Relaxed structures: R-3c InF3(01-12) on F-43m AlAs(110)

4 cells of InF3(01-12) on 5 of AlAs(110), with [01-1-1] along [001]; the film is strained by −1.4% and −1.5% in the plane and +1.0% along its normal. The learned potential PET-MAD placed the film on the substrate, for up to three pairs of terminations. DFT then relaxed up to 6 Å on each side of the interface, with the rest of the substrate held and the rest of the film rigid, and the same atoms of each slab alone.

The interface (45 Al, 45 As, 120 F and 40 In atoms), relaxed in r2SCAN+rVV10:
250
Lattice="0 5.6672 0 -20.0365 0 0 0 0 50.4" pbc="T T F"
As -18.037 4.08 7.128
As -14.03 4.08 7.128
As -10.022 4.08 7.128
As -6.015 4.08 7.128
As -2.008 4.08 7.128
Al -16.033 5.238 7.807
Al -12.025 5.238 7.807
Al -8.018 5.238 7.807
Al -4.011 5.238 7.807
Al -0.003 5.238 7.807
Al -18.032 2.849 9.25
Al -14.025 2.849 9.25
Al -10.018 2.849 9.25
Al -6.01 2.849 9.25
Al -2.003 2.849 9.25
As -16.03 1.425 9.363
As -12.023 1.425 9.363
As -8.015 1.425 9.363
As -4.008 1.425 9.363
As -0.001 1.425 9.363
As -18.032 4.222 11.326
As -14.025 4.222 11.326
As -10.017 4.222 11.326
As -6.01 4.222 11.326
As -2.003 4.222 11.326
Al -16.028 5.653 11.366
Al -12.02 5.653 11.366
Al -8.013 5.653 11.366
Al -4.006 5.653 11.366
Al 0.002 5.653 11.366
As -16.029 1.417 13.349
As -12.022 1.417 13.349
As -8.015 1.417 13.349
As -4.007 1.417 13.349
As 0 1.417 13.349
Al -18.033 2.834 13.349
Al -14.026 2.834 13.349
Al -10.018 2.834 13.349
Al -6.011 2.834 13.349
Al -2.004 2.834 13.349
Al -16.029 0 15.353
Al -12.022 0 15.353
Al -8.015 0 15.353
Al -4.007 0 15.353
Al 0 0 15.353
As -18.033 4.25 15.353
As -14.026 4.25 15.353
As -10.018 4.25 15.353
As -6.011 4.25 15.353
As -2.004 4.25 15.353
As -16.029 1.417 17.356
As -12.022 1.417 17.356
As -8.015 1.417 17.356
As -4.007 1.417 17.356
As 0 1.417 17.356
Al -18.033 2.834 17.356
Al -14.026 2.834 17.356
Al -10.018 2.834 17.356
Al -6.011 2.834 17.356
Al -2.004 2.834 17.356
Al -3.993 0.006 19.336
As -18.005 4.298 19.279
Al -8.016 5.629 19.33
Al -0.003 5.642 19.285
Al -16 0.007 19.359
As -14.03 4.202 19.438
As -10.035 4.217 19.414
As -5.997 4.239 19.398
As -2.008 4.257 19.354
Al -12.046 5.647 19.387
As -19.992 1.507 21.138
As -7.986 1.408 21.299
As -3.919 1.474 21.292
Al -18.026 2.913 21.265
As -12.073 1.345 21.447
As -16.091 1.415 21.366
Al -10.058 2.72 21.402
Al -5.958 2.793 21.409
Al -1.909 2.893 21.395
Al -14.083 2.764 21.487
Al -19.785 0.057 23.014
Al -16.295 5.544 23.246
Al -8.056 5.557 23.18
Al -3.86 5.663 23.194
As -10.109 4.229 23.337
As -1.771 4.396 23.35
As -18.139 4.043 23.353
As -5.903 4.3 23.383
As -14.238 4.244 23.501
Al -12.221 0.031 23.555
F -19.369 1.174 24.319
F -13.287 1.28 24.337
F -8.472 1.022 24.443
F -3.961 1.109 24.523
F -16.467 0.574 24.919
F -11.418 0.206 25.305
F -6.313 0.397 25.805
F -1.494 0.468 25.818
F -12.243 3.178 25.849
F -17.059 3.025 25.893
F -7.643 3.18 25.903
In -10.263 3.93 25.944
In -0.786 4.14 25.899
F -2.613 3.094 25.971
In -15.186 3.934 25.975
In -5.668 4.043 26.015
In -18.185 1.337 26.126
In -12.841 1.313 26.429
F -18.982 5.154 26.43
In -8.016 1.256 26.508
In -3.247 1.251 26.544
F -19.778 2.505 26.665
F -9.916 2.038 26.763
F -4.002 5.057 26.816
F -13.737 5.205 26.837
F -14.631 2.17 26.918
F -4.964 2.32 26.931
F -8.88 5.14 26.913
F -16.024 4.431 27.897
F -11.1 4.371 27.922
F -17.371 1.363 28.047
F -6.303 4.405 28.038
F -1.188 4.413 28
F -2.128 1.522 28.231
F -12.029 1.471 28.27
F -7.079 1.555 28.268
F -4.606 0.76 29.326
F -19.708 0.803 29.402
F -14.677 0.806 29.396
F -9.62 0.767 29.363
F -18.785 3.643 29.393
F -13.787 3.631 29.4
F -8.825 3.592 29.375
F -3.808 3.608 29.392
In -15.517 4.656 29.929
In -10.514 4.654 29.922
In -5.497 4.656 29.942
In -0.485 4.65 29.94
In -18.015 1.819 29.986
In -13.011 1.828 30.048
In -7.996 1.83 30.067
In -2.98 1.828 30.055
F -17.176 0.034 30.606
F -12.167 0.034 30.606
F -7.158 0.034 30.606
F -2.148 0.034 30.606
F -16.331 2.869 30.607
F -11.322 2.869 30.607
F -6.313 2.869 30.607
F -1.304 2.869 30.607
F -18.767 2.132 31.899
F -13.758 2.132 31.899
F -8.749 2.132 31.899
F -3.739 2.132 31.899
F -19.75 4.966 31.899
F -14.741 4.966 31.899
F -9.732 4.966 31.899
F -4.722 4.966 31.899
F -16.329 1.404 33.195
F -11.319 1.404 33.195
F -6.31 1.404 33.195
F -1.301 1.404 33.195
F -17.179 4.238 33.193
F -12.17 4.238 33.193
F -7.161 4.238 33.193
F -2.152 4.238 33.193
In -18.006 2.444 33.807
In -12.997 2.444 33.807
In -7.988 2.444 33.807
In -2.978 2.444 33.807
In -15.501 5.275 33.81
In -10.492 5.275 33.81
In -5.482 5.275 33.81
In -0.473 5.275 33.81
F -18.836 0.652 34.429
F -13.827 0.652 34.429
F -8.818 0.652 34.429
F -3.808 0.652 34.429
F -19.68 3.484 34.428
F -14.671 3.484 34.428
F -9.662 3.484 34.428
F -4.653 3.484 34.428
F -17.245 2.749 35.72
F -12.236 2.749 35.72
F -7.227 2.749 35.72
F -2.218 2.749 35.72
F -16.262 5.582 35.72
F -11.253 5.582 35.72
F -6.244 5.582 35.72
F -1.235 5.582 35.72
F -19.684 2.021 37.014
F -14.675 2.021 37.014
F -9.665 2.021 37.014
F -4.656 2.021 37.014
F -18.833 4.854 37.016
F -13.824 4.854 37.016
F -8.815 4.854 37.016
F -3.806 4.854 37.016
In -15.501 0.227 37.629
In -10.492 0.227 37.629
In -5.483 0.227 37.629
In -0.474 0.227 37.629
In -18.005 3.058 37.632
In -12.996 3.058 37.632
In -7.987 3.058 37.632
In -2.978 3.058 37.632
F -17.167 1.269 38.246
F -12.158 1.269 38.246
F -7.149 1.269 38.246
F -2.14 1.269 38.246
F -16.318 4.097 38.246
F -11.309 4.097 38.246
F -6.3 4.097 38.246
F -1.291 4.097 38.246
F -19.627 0.513 39.471
F -14.618 0.513 39.471
F -9.609 0.513 39.471
F -4.6 0.513 39.471
F -18.702 3.344 39.602
F -13.693 3.344 39.602
F -8.684 3.344 39.602
F -3.674 3.344 39.602
F -16.361 2.505 40.856
F -11.352 2.505 40.856
F -6.343 2.505 40.856
F -1.333 2.505 40.856
F -17.212 5.483 40.857
F -12.202 5.483 40.857
F -7.193 5.483 40.857
F -2.184 5.483 40.857
In -15.458 0.754 41.327
In -10.449 0.754 41.327
In -5.44 0.754 41.327
In -0.431 0.754 41.327
In -17.997 3.628 41.57
In -12.988 3.628 41.57
In -7.979 3.628 41.57
In -2.97 3.628 41.57
F -19.75 4.678 42.041
F -14.741 4.678 42.041
F -9.732 4.678 42.041
F -4.723 4.678 42.041
F -18.954 1.826 42.159
F -13.945 1.826 42.159
F -8.936 1.826 42.159
F -3.927 1.826 42.159
F -17.139 3.931 43.294
F -12.13 3.931 43.294
F -7.121 3.931 43.294
F -2.112 3.931 43.294

The strained slab of R-3c InF3(01-12) alone (120 F and 40 In atoms), relaxed in r2SCAN+rVV10:
160
Lattice="0 5.6672 0 -20.0365 0 0 0 0 32" pbc="T T F"
F -14.333 2.598 6.809
F -4.317 2.595 6.805
F -19.116 5.431 6.806
F -9.098 5.429 6.806
F -16.997 2.699 7.372
F -6.98 2.696 7.37
F -16.453 5.532 7.373
F -6.436 5.529 7.37
F -11.523 0.337 7.472
F -1.508 0.336 7.465
F -11.906 3.168 7.473
F -1.888 3.167 7.468
In -18.005 1.036 8.103
In -7.985 1.034 8.103
In -13.055 1.536 8.127
In -3.038 1.534 8.123
In -15.447 3.869 8.106
In -5.43 3.867 8.103
In -10.375 4.369 8.126
In -0.36 4.37 8.124
F -19.499 2.48 8.223
F -9.481 2.477 8.224
F -13.952 5.312 8.227
F -3.935 5.31 8.225
F -14.55 2.416 9.286
F -4.536 2.409 9.281
F -18.901 5.248 9.282
F -8.878 5.245 9.283
F -12.153 1.484 10.002
F -2.14 1.483 10
F -17.254 1.642 9.954
F -7.237 1.638 9.956
F -11.277 4.312 10.001
F -1.258 4.314 10
F -16.199 4.47 9.957
F -6.181 4.469 9.956
F -14.648 0.788 11.34
F -4.63 0.788 11.341
F -18.804 3.621 11.338
F -8.786 3.621 11.339
F -19.728 0.86 11.402
F -9.71 0.86 11.404
F -13.725 3.693 11.402
F -3.706 3.693 11.402
In -17.979 1.823 11.915
In -12.961 1.834 11.907
In -7.961 1.823 11.915
In -2.942 1.834 11.907
In -15.472 4.656 11.915
In -10.473 4.668 11.907
In -5.454 4.656 11.915
In -0.455 4.668 11.906
F -17.149 0.041 12.523
F -12.14 0.041 12.523
F -7.13 0.041 12.523
F -2.121 0.041 12.523
F -16.304 2.875 12.524
F -11.295 2.875 12.524
F -6.286 2.875 12.524
F -1.277 2.875 12.524
F -18.74 2.138 13.816
F -13.731 2.138 13.816
F -8.722 2.138 13.816
F -3.712 2.138 13.816
F -19.723 4.972 13.816
F -14.713 4.972 13.816
F -9.704 4.972 13.816
F -4.695 4.972 13.816
F -16.302 1.41 15.112
F -11.292 1.41 15.112
F -6.283 1.41 15.112
F -1.274 1.41 15.112
F -17.152 4.245 15.11
F -12.143 4.245 15.11
F -7.134 4.245 15.11
F -2.125 4.245 15.11
In -17.979 2.45 15.724
In -12.97 2.45 15.724
In -7.961 2.45 15.724
In -2.951 2.45 15.724
In -15.474 5.282 15.727
In -10.464 5.282 15.727
In -5.455 5.282 15.727
In -0.446 5.282 15.727
F -18.809 0.658 16.346
F -13.8 0.658 16.346
F -8.79 0.658 16.346
F -3.781 0.658 16.346
F -19.653 3.491 16.345
F -14.644 3.491 16.345
F -9.635 3.491 16.345
F -4.626 3.491 16.345
F -17.218 2.755 17.637
F -12.209 2.755 17.637
F -7.2 2.755 17.637
F -2.191 2.755 17.637
F -16.235 5.589 17.638
F -11.226 5.589 17.638
F -6.217 5.589 17.638
F -1.208 5.589 17.638
F -19.657 2.027 18.931
F -14.647 2.027 18.931
F -9.638 2.027 18.931
F -4.629 2.027 18.931
F -18.806 4.86 18.933
F -13.797 4.86 18.933
F -8.788 4.86 18.933
F -3.779 4.86 18.933
In -15.474 0.233 19.546
In -10.465 0.233 19.546
In -5.456 0.233 19.546
In -0.447 0.233 19.546
In -17.978 3.064 19.549
In -12.969 3.064 19.549
In -7.96 3.064 19.549
In -2.951 3.064 19.549
F -17.14 1.276 20.163
F -12.131 1.276 20.163
F -7.122 1.276 20.163
F -2.112 1.276 20.163
F -16.291 4.103 20.163
F -11.282 4.103 20.163
F -6.273 4.103 20.163
F -1.264 4.103 20.163
F -19.6 0.519 21.388
F -14.591 0.519 21.388
F -9.582 0.519 21.388
F -4.572 0.519 21.388
F -18.675 3.351 21.519
F -13.666 3.351 21.519
F -8.656 3.351 21.519
F -3.647 3.351 21.519
F -16.334 2.511 22.773
F -11.325 2.511 22.773
F -6.316 2.511 22.773
F -1.306 2.511 22.773
F -17.185 5.489 22.774
F -12.175 5.489 22.774
F -7.166 5.489 22.774
F -2.157 5.489 22.774
In -15.431 0.761 23.244
In -10.422 0.761 23.244
In -5.413 0.761 23.244
In -0.404 0.761 23.244
In -17.97 3.635 23.487
In -12.961 3.635 23.487
In -7.952 3.635 23.487
In -2.943 3.635 23.487
F -19.723 4.684 23.958
F -14.714 4.684 23.958
F -9.704 4.684 23.958
F -4.695 4.684 23.958
F -18.927 1.832 24.076
F -13.918 1.832 24.076
F -8.909 1.832 24.076
F -3.9 1.832 24.076
F -17.112 3.937 25.211
F -12.103 3.937 25.211
F -7.094 3.937 25.211
F -2.084 3.937 25.211
